Relaxed surfaces of CoBe7Al4 (R-3m)

Miller indices refer to the conventional cell with roughly a = 4.4 Å, c = 22.1 Å. A slab's termination, or an adsorbate's site, needn't be the most stable one. Unless it was free, the lattice is the bulk crystal's, which may come from another functional.

A (10-11) slab (16 Al, 28 Be and 4 Co atoms), relaxed in RPBE:
48
Lattice="4.4659 0 0 0 14.9929 0 0 0 21.6399" pbc="T T F"
Be 0 10.915 7.227
Al 0 6.871 7.82
Al 2.233 11.594 7.845
Al 2.233 14.458 7.82
Al 0 4.084 7.928
Be 0 12.973 7.922
Be 1.111 1.71 8.005
Be 3.355 1.71 8.005
Be 2.233 5.546 7.99
Be 1.108 9.236 7.951
Be 3.358 9.236 7.951
Co 0 0.014 8.994
Co 2.233 7.544 8.953
Al 2.233 3.446 9.458
Al 0 10.947 9.667
Be 0 2.094 9.856
Be 1.129 5.731 9.866
Be 3.337 5.731 9.866
Be 2.233 9.596 9.861
Be 1.104 13.24 9.858
Be 3.361 13.24 9.858
Al 2.233 0.703 10.139
Al 0 8.154 10.141
Be 0 4.079 10.827
Be 2.233 11.579 10.813
Al 2.233 7.504 11.499
Al 0 14.955 11.501
Be 1.128 2.419 11.782
Be 3.337 2.419 11.782
Be 0 6.062 11.779
Be 1.104 9.927 11.774
Be 3.362 9.927 11.774
Be 2.233 13.564 11.784
Al 2.233 4.711 11.973
Al 0 12.212 12.182
Co 2.233 0.651 12.646
Co 0 8.114 12.687
Be 1.122 13.948 13.635
Be 3.344 13.948 13.635
Be 2.233 2.685 13.718
Be 1.125 6.422 13.689
Be 3.341 6.422 13.689
Be 0 10.113 13.65
Al 2.233 11.574 13.712
Al 0 1.2 13.82
Al 0 4.064 13.795
Al 2.233 8.787 13.82
Be 2.233 4.743 14.413

A (10-11) slab with Cl added as an adsorbate (32 Al, 56 Be, 1 Cl and 8 Co atoms), relaxed in RPBE with the first 50 atoms held:
97
Lattice="8.9318 0 0 0 14.9929 0 0 0 21.6399" pbc="T T F"
Be 0 10.915 5.977
Be 4.466 10.915 5.977
Al 0 6.871 6.57
Al 4.466 6.871 6.57
Al 2.233 11.594 6.595
Al 6.699 11.594 6.595
Al 2.233 14.458 6.57
Al 6.699 14.458 6.57
Al 0 4.084 6.678
Al 4.466 4.084 6.678
Be 2.233 5.546 6.74
Be 6.699 5.546 6.74
Be 1.108 9.236 6.701
Be 3.358 9.236 6.701
Be 5.574 9.236 6.701
Be 7.824 9.236 6.701
Be 0 12.973 6.672
Be 4.466 12.973 6.672
Be 1.111 1.71 6.755
Be 3.355 1.71 6.755
Be 5.577 1.71 6.755
Be 7.821 1.71 6.755
Co 0 0.014 7.744
Co 4.466 0.014 7.744
Co 2.233 7.544 7.703
Co 6.699 7.544 7.703
Al 2.233 3.446 8.208
Al 6.699 3.446 8.208
Al 0 10.947 8.417
Al 4.466 10.947 8.417
Be 0 2.094 8.606
Be 4.466 2.094 8.606
Be 1.129 5.731 8.616
Be 3.337 5.731 8.616
Be 5.595 5.731 8.616
Be 7.803 5.731 8.616
Be 2.233 9.596 8.611
Be 6.699 9.596 8.611
Be 1.104 13.24 8.608
Be 3.361 13.24 8.608
Be 5.57 13.24 8.608
Be 7.827 13.24 8.608
Al 2.233 0.703 8.889
Al 6.699 0.703 8.889
Al 0 8.154 8.891
Al 4.466 8.154 8.891
Be 0 4.079 9.577
Be 4.466 4.079 9.577
Be 2.233 11.579 9.563
Be 6.699 11.579 9.563
Al 2.235 7.511 10.242
Al 6.697 7.511 10.242
Al 4.466 14.936 10.293
Al 0 14.961 10.254
Be 1.131 2.413 10.54
Be 3.332 2.449 10.515
Be 5.6 2.449 10.515
Be 7.801 2.413 10.54
Be 0 6.062 10.524
Be 4.466 6.066 10.525
Be 1.114 9.923 10.521
Be 3.362 9.912 10.508
Be 5.57 9.912 10.508
Be 7.818 9.923 10.521
Be 2.279 13.564 10.568
Be 6.653 13.564 10.569
Al 2.225 4.72 10.724
Al 6.707 4.72 10.724
Al 0 12.213 10.909
Al 4.466 12.191 10.909
Co 2.259 0.655 11.42
Co 6.672 0.655 11.421
Co 0 8.114 11.43
Co 4.466 8.111 11.439
Be 1.122 6.426 12.434
Be 3.339 6.423 12.435
Be 5.593 6.423 12.435
Be 7.81 6.426 12.434
Be 0 10.114 12.386
Be 4.466 10.137 12.383
Al 2.208 11.537 12.409
Al 6.724 11.537 12.409
Be 1.094 13.949 12.362
Be 7.838 13.948 12.362
Al 4.466 1.367 12.49
Be 2.234 2.694 12.478
Be 6.698 2.694 12.478
Al 4.466 4.116 12.54
Be 3.272 13.922 12.526
Be 5.66 13.923 12.526
Al 0 1.199 12.575
Al 0 4.079 12.571
Al 2.237 8.781 12.568
Al 6.695 8.781 12.568
Be 2.227 4.757 13.171
Be 6.705 4.757 13.171
Cl 4.466 13.815 14.233

A (10-11) slab with Cl added as an adsorbate (32 Al, 56 Be, 1 Cl and 8 Co atoms), relaxed in RPBE with the first 50 atoms held:
97
Lattice="8.9318 0 0 0 14.9929 0 0 0 21.6399" pbc="T T F"
Be 0 10.915 5.977
Be 4.466 10.915 5.977
Al 0 6.871 6.57
Al 4.466 6.871 6.57
Al 2.233 11.594 6.595
Al 6.699 11.594 6.595
Al 2.233 14.458 6.57
Al 6.699 14.458 6.57
Al 0 4.084 6.678
Al 4.466 4.084 6.678
Be 2.233 5.546 6.74
Be 6.699 5.546 6.74
Be 1.108 9.236 6.701
Be 3.358 9.236 6.701
Be 5.574 9.236 6.701
Be 7.824 9.236 6.701
Be 0 12.973 6.672
Be 4.466 12.973 6.672
Be 1.111 1.71 6.755
Be 3.355 1.71 6.755
Be 5.577 1.71 6.755
Be 7.821 1.71 6.755
Co 0 0.014 7.744
Co 4.466 0.014 7.744
Co 2.233 7.544 7.703
Co 6.699 7.544 7.703
Al 2.233 3.446 8.208
Al 6.699 3.446 8.208
Al 0 10.947 8.417
Al 4.466 10.947 8.417
Be 0 2.094 8.606
Be 4.466 2.094 8.606
Be 1.129 5.731 8.616
Be 3.337 5.731 8.616
Be 5.595 5.731 8.616
Be 7.803 5.731 8.616
Be 2.233 9.596 8.611
Be 6.699 9.596 8.611
Be 1.104 13.24 8.608
Be 3.361 13.24 8.608
Be 5.57 13.24 8.608
Be 7.827 13.24 8.608
Al 2.233 0.703 8.889
Al 6.699 0.703 8.889
Al 0 8.154 8.891
Al 4.466 8.154 8.891
Be 0 4.079 9.577
Be 4.466 4.079 9.577
Be 2.233 11.579 9.563
Be 6.699 11.579 9.563
Al 2.233 7.489 10.254
Al 6.699 7.502 10.251
Al 0 14.954 10.252
Al 4.466 14.954 10.252
Be 1.134 2.429 10.542
Be 3.332 2.429 10.542
Be 5.594 2.415 10.529
Be 7.804 2.415 10.529
Be 0.005 6.058 10.521
Be 4.461 6.058 10.521
Be 1.105 9.92 10.525
Be 3.361 9.92 10.525
Be 5.571 9.925 10.524
Be 7.827 9.925 10.524
Be 2.233 13.561 10.535
Be 6.699 13.564 10.538
Al 6.699 4.705 10.726
Al 2.233 4.71 10.823
Al 4.467 12.208 10.945
Al 8.931 12.208 10.945
Co 2.233 0.643 11.387
Co 6.699 0.649 11.398
Co 4.475 8.114 11.434
Co 8.922 8.114 11.434
Be 1.13 6.417 12.403
Be 3.336 6.417 12.403
Be 5.583 6.406 12.442
Be 7.815 6.406 12.442
Be 4.468 10.109 12.398
Be 8.93 10.109 12.398
Be 1.123 13.947 12.387
Be 3.343 13.947 12.387
Be 5.587 13.95 12.39
Be 7.811 13.95 12.39
Be 2.233 2.691 12.458
Be 6.699 2.687 12.451
Al 2.233 11.568 12.476
Al 6.699 11.575 12.476
Al 0.012 1.198 12.566
Al 4.454 1.198 12.566
Al 0.002 4.053 12.551
Al 4.463 4.053 12.551
Al 2.233 8.767 12.576
Al 6.699 8.784 12.569
Be 6.699 4.731 13.177
Be 2.233 4.771 13.582
Cl 2.233 4.803 15.491

A (10-11) slab with Cl added as an adsorbate (32 Al, 56 Be, 1 Cl and 8 Co atoms), relaxed in RPBE with the first 50 atoms held:
97
Lattice="8.9318 0 0 0 14.9929 0 0 0 21.6399" pbc="T T F"
Be 0 10.915 5.977
Be 4.466 10.915 5.977
Al 0 6.871 6.57
Al 4.466 6.871 6.57
Al 2.233 11.594 6.595
Al 6.699 11.594 6.595
Al 2.233 14.458 6.57
Al 6.699 14.458 6.57
Al 0 4.084 6.678
Al 4.466 4.084 6.678
Be 2.233 5.546 6.74
Be 6.699 5.546 6.74
Be 1.108 9.236 6.701
Be 3.358 9.236 6.701
Be 5.574 9.236 6.701
Be 7.824 9.236 6.701
Be 0 12.973 6.672
Be 4.466 12.973 6.672
Be 1.111 1.71 6.755
Be 3.355 1.71 6.755
Be 5.577 1.71 6.755
Be 7.821 1.71 6.755
Co 0 0.014 7.744
Co 4.466 0.014 7.744
Co 2.233 7.544 7.703
Co 6.699 7.544 7.703
Al 2.233 3.446 8.208
Al 6.699 3.446 8.208
Al 0 10.947 8.417
Al 4.466 10.947 8.417
Be 0 2.094 8.606
Be 4.466 2.094 8.606
Be 1.129 5.731 8.616
Be 3.337 5.731 8.616
Be 5.595 5.731 8.616
Be 7.803 5.731 8.616
Be 2.233 9.596 8.611
Be 6.699 9.596 8.611
Be 1.104 13.24 8.608
Be 3.361 13.24 8.608
Be 5.57 13.24 8.608
Be 7.827 13.24 8.608
Al 2.233 0.703 8.889
Al 6.699 0.703 8.889
Al 0 8.154 8.891
Al 4.466 8.154 8.891
Be 0 4.079 9.577
Be 4.466 4.079 9.577
Be 2.233 11.579 9.563
Be 6.699 11.579 9.563
Al 2.233 7.501 10.238
Al 0.008 14.962 10.249
Al 4.458 14.962 10.249
Al 6.699 7.502 10.252
Be 1.131 2.428 10.53
Be 3.335 2.428 10.53
Be 5.591 2.427 10.53
Be 7.806 2.427 10.53
Be 4.47 6.061 10.524
Be 8.928 6.061 10.524
Be 1.109 9.898 10.494
Be 3.357 9.898 10.494
Be 5.563 9.939 10.532
Be 7.835 9.939 10.532
Be 6.699 13.57 10.544
Al 2.233 4.716 10.725
Al 6.699 4.718 10.73
Be 2.233 13.533 10.671
Al 0.027 12.225 10.987
Al 4.439 12.225 10.987
Co 2.233 0.668 11.376
Co 6.699 0.664 11.385
Co 4.471 8.106 11.431
Co 8.927 8.106 11.431
Be 1.122 6.417 12.43
Be 3.344 6.417 12.43
Be 5.592 6.424 12.444
Be 7.806 6.424 12.444
Be 0.031 10.11 12.391
Be 4.435 10.11 12.391
Al 2.233 11.447 12.366
Be 5.598 13.983 12.389
Be 7.8 13.983 12.389
Be 2.233 2.682 12.479
Be 6.699 2.695 12.46
Al 6.699 11.593 12.473
Be 1.115 14.007 12.547
Be 3.351 14.007 12.547
Al 4.472 1.232 12.551
Al 8.926 1.232 12.551
Al 4.467 4.083 12.561
Al 8.93 4.083 12.561
Al 2.233 8.76 12.571
Al 6.699 8.796 12.564
Be 2.233 4.747 13.168
Be 6.699 4.751 13.176
Cl 2.233 13.339 14.289

A (10-11) slab with OH added as an adsorbate (32 Al, 56 Be, 8 Co, 1 H and 1 O atoms), relaxed in RPBE with the first 50 atoms held:
98
Lattice="8.9318 0 0 0 14.9929 0 0 0 21.6399" pbc="T T F"
Be 0 10.915 5.977
Be 4.466 10.915 5.977
Al 0 6.871 6.57
Al 4.466 6.871 6.57
Al 2.233 11.594 6.595
Al 6.699 11.594 6.595
Al 2.233 14.458 6.57
Al 6.699 14.458 6.57
Al 0 4.084 6.678
Al 4.466 4.084 6.678
Be 2.233 5.546 6.74
Be 6.699 5.546 6.74
Be 1.108 9.236 6.701
Be 3.358 9.236 6.701
Be 5.574 9.236 6.701
Be 7.824 9.236 6.701
Be 0 12.973 6.672
Be 4.466 12.973 6.672
Be 1.111 1.71 6.755
Be 3.355 1.71 6.755
Be 5.577 1.71 6.755
Be 7.821 1.71 6.755
Co 0 0.014 7.744
Co 4.466 0.014 7.744
Co 2.233 7.544 7.703
Co 6.699 7.544 7.703
Al 2.233 3.446 8.208
Al 6.699 3.446 8.208
Al 0 10.947 8.417
Al 4.466 10.947 8.417
Be 0 2.094 8.606
Be 4.466 2.094 8.606
Be 1.129 5.731 8.616
Be 3.337 5.731 8.616
Be 5.595 5.731 8.616
Be 7.803 5.731 8.616
Be 2.233 9.596 8.611
Be 6.699 9.596 8.611
Be 1.104 13.24 8.608
Be 3.361 13.24 8.608
Be 5.57 13.24 8.608
Be 7.827 13.24 8.608
Al 2.233 0.703 8.889
Al 6.699 0.703 8.889
Al 0 8.154 8.891
Al 4.466 8.154 8.891
Be 0 4.079 9.577
Be 4.466 4.079 9.577
Be 2.233 11.579 9.563
Be 6.699 11.579 9.563
Al 2.231 7.511 10.243
Al 6.701 7.511 10.243
Al 0 14.95 10.295
Al 4.466 14.958 10.261
Be 3.335 2.411 10.54
Be 5.597 2.411 10.54
Be 1.135 2.453 10.514
Be 7.797 2.453 10.514
Be 0 6.07 10.529
Be 4.466 6.062 10.525
Be 1.102 9.903 10.503
Be 3.353 9.923 10.522
Be 5.579 9.923 10.522
Be 7.83 9.903 10.503
Be 2.147 13.556 10.597
Be 6.785 13.556 10.597
Al 2.242 4.723 10.725
Al 6.69 4.723 10.725
Al 0 12.169 10.846
Al 4.466 12.215 10.901
Co 2.202 0.659 11.439
Co 6.73 0.659 11.439
Co 0 8.119 11.442
Co 4.466 8.115 11.429
Be 1.128 6.435 12.442
Be 3.345 6.435 12.436
Be 5.587 6.435 12.436
Be 7.804 6.435 12.442
Be 4.466 10.116 12.381
Be 0 10.177 12.386
Al 2.255 11.545 12.403
Al 6.677 11.545 12.403
Be 3.378 13.934 12.362
Be 5.554 13.934 12.362
Al 0 1.426 12.491
Be 2.237 2.708 12.477
Be 6.695 2.708 12.477
Al 0 4.143 12.542
Al 4.466 1.197 12.579
Al 4.466 4.084 12.573
Al 2.228 8.787 12.564
Al 6.704 8.787 12.564
Be 1.217 14.007 12.612
Be 7.715 14.007 12.612
Be 2.241 4.768 13.171
Be 6.691 4.768 13.171
O 0 13.794 13.667
H 0 12.91 14.083

A (10-11) slab with OH added as an adsorbate (32 Al, 56 Be, 8 Co, 1 H and 1 O atoms), relaxed in RPBE with the first 50 atoms held:
98
Lattice="8.9318 0 0 0 14.9929 0 0 0 21.6399" pbc="T T F"
Be 0 10.915 5.977
Be 4.466 10.915 5.977
Al 0 6.871 6.57
Al 4.466 6.871 6.57
Al 2.233 11.594 6.595
Al 6.699 11.594 6.595
Al 2.233 14.458 6.57
Al 6.699 14.458 6.57
Al 0 4.084 6.678
Al 4.466 4.084 6.678
Be 2.233 5.546 6.74
Be 6.699 5.546 6.74
Be 1.108 9.236 6.701
Be 3.358 9.236 6.701
Be 5.574 9.236 6.701
Be 7.824 9.236 6.701
Be 0 12.973 6.672
Be 4.466 12.973 6.672
Be 1.111 1.71 6.755
Be 3.355 1.71 6.755
Be 5.577 1.71 6.755
Be 7.821 1.71 6.755
Co 0 0.014 7.744
Co 4.466 0.014 7.744
Co 2.233 7.544 7.703
Co 6.699 7.544 7.703
Al 2.233 3.446 8.208
Al 6.699 3.446 8.208
Al 0 10.947 8.417
Al 4.466 10.947 8.417
Be 0 2.094 8.606
Be 4.466 2.094 8.606
Be 1.129 5.731 8.616
Be 3.337 5.731 8.616
Be 5.595 5.731 8.616
Be 7.803 5.731 8.616
Be 2.233 9.596 8.611
Be 6.699 9.596 8.611
Be 1.104 13.24 8.608
Be 3.361 13.24 8.608
Be 5.57 13.24 8.608
Be 7.827 13.24 8.608
Al 2.233 0.703 8.889
Al 6.699 0.703 8.889
Al 0 8.154 8.891
Al 4.466 8.154 8.891
Be 0 4.079 9.577
Be 4.466 4.079 9.577
Be 2.233 11.579 9.563
Be 6.699 11.579 9.563
Al 2.233 7.497 10.242
Al 0.007 14.964 10.248
Al 4.459 14.964 10.248
Al 6.699 7.502 10.255
Be 1.13 2.427 10.535
Be 3.336 2.427 10.535
Be 5.593 2.425 10.534
Be 7.805 2.425 10.534
Be 4.47 6.063 10.526
Be 8.927 6.063 10.526
Be 1.109 9.889 10.495
Be 3.357 9.889 10.495
Be 5.56 9.936 10.533
Be 7.838 9.936 10.533
Be 6.699 13.567 10.548
Be 2.233 13.545 10.61
Al 2.233 4.716 10.727
Al 6.699 4.717 10.731
Al 0.032 12.221 10.965
Al 4.434 12.221 10.965
Co 2.233 0.667 11.378
Co 6.699 0.66 11.381
Co 4.472 8.105 11.434
Co 8.926 8.105 11.434
Be 1.123 6.418 12.435
Be 3.343 6.418 12.435
Be 5.591 6.423 12.448
Be 7.807 6.423 12.448
Be 0.038 10.123 12.395
Be 4.428 10.123 12.395
Al 2.233 11.466 12.416
Be 5.597 13.971 12.397
Be 7.801 13.971 12.397
Be 2.233 2.677 12.481
Be 6.699 2.687 12.468
Al 6.699 11.6 12.47
Be 1.118 13.997 12.525
Be 3.348 13.997 12.525
Al 4.472 1.212 12.564
Al 8.926 1.212 12.564
Al 4.468 4.077 12.562
Al 8.93 4.077 12.562
Al 2.233 8.776 12.571
Al 6.699 8.802 12.568
Be 2.233 4.741 13.168
Be 6.699 4.748 13.174
O 2.233 13.165 13.577
H 2.233 13.246 14.55
